Monoclinic Sc6Hf3TiN8 from first principles

Sc6Hf3TiN8 was modelled from Sc3Zr2N4 (R-3m; itself a constructed crystal) by replacing Zr by Hf, then replacing 25% of the Hf by Ti in an ordered pattern.

Method
The geometry is from r2SCAN (500 eV cutoff) under symmetry constraints. Values from the hybrid HSE06 and PBEsol follow a separate relaxation.

Computing times, on virtual CPUs of a shared AMD EPYC server
Method | k-points | One run
r2SCAN | 10×6×10 | 3.2 min on 6 CPUs
PBEsol | 10×6×10 | 4.5 min on 2 CPUs
HSE06 | 10×6×10 | 3.8 min on 16 CPUs
One run is the wall time to compute the 18-atom cell from scratch, at fixed geometry with those k-points, plus any analysis of its bands, orbitals and charges, which differs between methods.

HSE06 tends to make a metal's bands too wide and its moments too large, so a GGA is often nearer to measurement. The density of states is a broadened average over interpolated bands, and can be 20% or more from the value at the Fermi level itself.

Structure
Monoclinic, Cm (No. 8), with a = 26.166 Å, b = 3.177 Å, c = 5.500 Å, β = 94.0°
N 2a (0.1474, 0, 0.046), 2a (0.6465, 0, 0.552), 2a (0.8516, 0, 0.951), 2a (0.3517, 0, 0.451), 2a (0.4509, 0, 0.150), 2a (0.9508, 0, 0.651), 2a (0.5513, 0, 0.848), 2a (0.0507, 0, 0.352)
Sc 2a (0.0013, 0, 0.997), 2a (0.5022, 0, 0.504), 2a (0.3039, 0, 0.102), 2a (0.8038, 0, 0.601), 2a (0.6935, 0, 0.895), 2a (0.1935, 0, 0.402)
Ti 2a (0.1005, 0, 0.701)
Hf 2a (0.5990, 0, 0.199), 2a (0.9007, 0, 0.300), 2a (0.4005, 0, 0.800)

Properties
Method | Formation energy (eV/atom) | Volume per atom (Å³) | Density of states within 0.4 eV of E_F (states/eV per atom)
r2SCAN | −1.868 | 12.67 | 0.34
HSE06 | −1.765 | 12.59 | 0.26
PBEsol | −1.820 | 12.40 | 0.35

It has no band gap in r2SCAN. It has none in HSE06 either.

Stability
At 0 K, the machine-learned potential MACE-MPA-0 finds no imaginary vibration in a supercell of 72 atoms. Its r2SCAN energy of mixing from Sc3Hf2N4 and Sc3Ti2N4 in the R-3m structure is +4 meV/atom.